Relaxed surfaces of GaGeTe (R-3m)

Miller indices refer to the conventional cell with roughly a = 4.0 Å, c = 35.1 Å. A slab's termination, or an adsorbate's site, needn't be the most stable one. Unless it was free, the lattice is the bulk crystal's, which may come from another functional.

A (0001) slab (4 Ga, 4 Ge and 4 Te atoms), relaxed in r2SCAN+rVV10 with the first 8 atoms held:
12
Lattice="4.0531 0 0 -2.0266 3.5101 0 0 0 34.1546" pbc="T T F"
Ge 2.027 1.17 10.821
Ge 0 2.34 11.619
Ga 0 2.34 14.046
Te 0 0 15.309
Te 0 2.34 18.845
Ga 0 0 20.109
Ge 0 0 22.536
Ge 2.027 1.17 23.334
Te 0 0 7.142
Ga 2.027 1.17 8.398
Ga 2.027 1.17 25.757
Te 0 2.34 27.012
